Relaxed structures: Pm-3m LaAlO3(110) on R-3 TiNb3O6(10-11)

2 cells of LaAlO3(110) on 1 of TiNb3O6(10-11), with [1-11] along [1-10-1]; the film is strained by +4.7% and −0.5% in the plane and −1.1% along its normal. The learned potential PET-MAD placed the film on the substrate, for up to three pairs of terminations. DFT then relaxed up to 6 Å on each side of the interface, with the rest of the substrate held and the rest of the film rigid, and the same atoms of each slab alone.

The interface (14 Al, 14 La, 24 Nb, 90 O and 8 Ti atoms), relaxed in r2SCAN+rVV10:
150
Lattice="6.6211 0 0 1.9035 6.3415 0 0 0 56" pbc="T T F"
O 1.625 0.918 6.624
O 4.371 2.261 7.069
Nb 2.299 2.566 7.383
O 7.024 3.34 7.625
Ti 5.228 3.79 7.826
O 3.219 4.379 7.995
O 5.484 5.669 8.094
Nb 1.663 0.123 8.396
Nb 4.212 1.126 8.851
O 6.366 0.586 8.992
O 5.064 3.034 9.538
Nb 7.215 2.46 9.586
Nb 3.054 3.518 9.976
O 7.782 4.29 10.29
O 3.457 5.619 10.464
O 4.437 0.357 10.786
Ti 8.093 6.026 10.918
Nb 2.516 1.01 11.031
O 0.473 1.513 11.41
O 3.21 2.823 11.878
O 8.212 5.673 12.755
O 2.437 0.65 13.227
Nb 0.383 1.143 13.581
Ti 3.346 2.489 13.718
O 5.096 1.821 13.804
O 1.324 2.892 14.161
O 3.626 4.232 14.35
Nb 1.692 5.005 14.677
Nb 4.238 6.041 15.061
O 6.368 5.482 15.194
O 3.15 1.599 15.62
Nb 5.28 1.039 15.753
Nb 1.205 2.076 16.137
O 5.891 2.848 16.465
O 1.573 4.189 16.653
O 4.422 5.259 17.011
Ti 6.172 4.591 17.096
Nb 2.513 5.938 17.233
O 5.178 0.088 17.587
O 1.306 1.407 18.059
O 6.308 4.258 18.936
O 2.437 5.576 19.408
Nb 7.004 6.068 19.762
Ti 1.442 1.073 19.9
O 3.193 0.405 19.985
O 6.041 1.475 20.343
O 1.723 2.816 20.531
Nb 6.409 3.589 20.858
Nb 2.335 4.625 21.242
O 4.464 4.066 21.376
O 1.246 0.182 21.801
Nb 5.28 5.965 21.935
Nb 5.922 0.66 22.319
O 3.988 1.432 22.646
O 6.291 2.773 22.834
O 2.518 3.843 23.192
Ti 4.268 3.175 23.277
Nb 7.231 4.522 23.415
O 5.178 5.014 23.769
O 7.927 6.332 24.241
O 4.404 2.841 25.118
O 7.152 4.159 25.589
Nb 5.099 4.654 25.935
O 3.188 5.333 26.138
Ti 8.064 6.005 26.075
O 4.142 0.066 26.507
O 6.434 1.403 26.725
Nb 4.507 2.178 27.05
Nb 7.044 3.218 27.424
O 2.55 2.645 27.55
O 7.867 5.12 27.962
Nb 3.364 4.563 28.094
Nb 5.92 5.603 28.483
O 2.073 0.041 28.768
O 4.399 1.367 29.06
Ti 2.324 1.781 29.413
O 7.196 2.42 29.401
Nb 5.274 3.19 29.608
O 3.188 3.637 29.942
O 6.205 4.898 30.4
O 2.514 1.243 31.204
O 4.973 2.596 31.611
La 4.653 0.243 32.04
La 2.853 3.542 32.463
O 4.524 5.295 32.608
Al 1.714 0.61 32.72
O 0.714 2.177 32.773
Al 6.028 3.391 32.76
O 7.022 4.667 33.527
O 2.997 1.281 33.788
O 2.458 6.161 33.825
O 5.01 3 34.145
O 2.578 3.667 35.084
Al 8.04 5.258 35.089
Al 3.856 2.041 35.224
La 4.748 5.243 35.19
O 4.986 0.468 35.339
La 7.109 2.002 35.284
O 6.936 4.365 36.381
O 2.662 1.277 36.461
O 2.506 5.978 36.498
O 4.763 2.824 36.632
Al 1.664 0.474 37.828
La 4.974 0.474 37.828
O 7.106 2.059 37.828
La 2.616 3.644 37.828
Al 5.926 3.644 37.828
O 4.747 5.23 37.828
O 2.729 1.266 39.149
O 4.861 2.852 39.149
O 6.992 4.437 39.149
O 2.502 6.022 39.149
O 4.974 0.474 40.469
Al 3.795 2.059 40.469
La 7.106 2.059 40.469
O 2.616 3.644 40.469
La 4.747 5.23 40.469
Al 8.057 5.23 40.469
O 2.729 1.266 41.789
O 4.861 2.852 41.789
O 6.992 4.437 41.789
O 2.502 6.022 41.789
Al 1.664 0.474 43.109
La 4.974 0.474 43.109
O 7.106 2.059 43.109
La 2.616 3.644 43.109
Al 5.926 3.644 43.109
O 4.747 5.23 43.109
O 4.77 2.781 44.314
O 2.411 5.952 44.314
O 2.657 1.209 44.529
O 6.919 4.38 44.529
La 7.128 2.08 45.725
La 4.77 5.251 45.725
O 4.964 0.464 45.76
Al 3.801 2.062 45.759
O 2.605 3.635 45.76
Al 8.063 5.232 45.759
O 5.005 2.955 46.822
O 2.646 6.125 46.822
O 2.863 1.363 47.31
O 7.125 4.534 47.31
Al 1.581 0.412 48.273
Al 5.844 3.583 48.273
O 7.187 2.118 48.355
O 4.828 5.289 48.355
La 5.097 0.564 48.465
La 2.738 3.735 48.465
O 4.683 2.717 49.379
O 2.325 5.888 49.379

The strained slab of Pm-3m LaAlO3(110) alone (14 Al, 14 La and 42 O atoms), relaxed in r2SCAN+rVV10:
70
Lattice="6.6211 0 0 1.9035 6.3415 0 0 0 32" pbc="T T F"
O 4.669 2.692 7.091
O 2.31 5.863 7.091
La 5.063 0.523 7.984
La 2.705 3.694 7.984
O 7.179 2.097 8.102
O 4.82 5.268 8.102
Al 1.561 0.381 8.19
Al 5.824 3.551 8.19
O 2.851 1.34 9.142
O 7.113 4.511 9.142
O 4.994 2.936 9.644
O 2.636 6.106 9.644
O 4.947 0.437 10.691
Al 3.788 2.037 10.703
La 7.115 2.05 10.738
O 2.588 3.608 10.691
La 4.757 5.221 10.738
Al 8.05 5.208 10.703
O 2.639 1.183 11.928
O 6.901 4.354 11.928
O 4.753 2.756 12.15
O 2.394 5.927 12.15
Al 1.652 0.449 13.361
La 4.963 0.449 13.361
O 7.094 2.034 13.361
La 2.604 3.62 13.361
Al 5.915 3.62 13.361
O 4.735 5.205 13.361
O 2.718 1.242 14.682
O 4.849 2.827 14.682
O 6.98 4.412 14.682
O 2.49 5.998 14.682
O 4.963 0.449 16.002
Al 3.783 2.034 16.002
La 7.094 2.034 16.002
O 2.604 3.62 16.002
La 4.735 5.205 16.002
Al 8.046 5.205 16.002
O 2.718 1.242 17.322
O 4.849 2.827 17.322
O 6.98 4.412 17.322
O 2.49 5.998 17.322
Al 1.652 0.449 18.642
La 4.963 0.449 18.642
O 7.094 2.034 18.642
La 2.604 3.62 18.642
Al 5.915 3.62 18.642
O 4.735 5.205 18.642
O 4.758 2.756 19.847
O 2.4 5.927 19.847
O 2.645 1.184 20.062
O 6.908 4.355 20.062
O 4.952 0.439 21.293
Al 3.789 2.037 21.292
La 7.117 2.055 21.258
O 2.593 3.61 21.293
La 4.758 5.226 21.258
Al 8.052 5.208 21.292
O 4.993 2.93 22.355
O 2.635 6.101 22.355
O 2.851 1.338 22.843
O 7.114 4.509 22.843
Al 1.57 0.387 23.806
Al 5.832 3.558 23.806
O 7.176 2.093 23.888
O 4.817 5.264 23.888
La 5.085 0.539 23.998
La 2.727 3.71 23.998
O 4.672 2.693 24.912
O 2.313 5.863 24.912
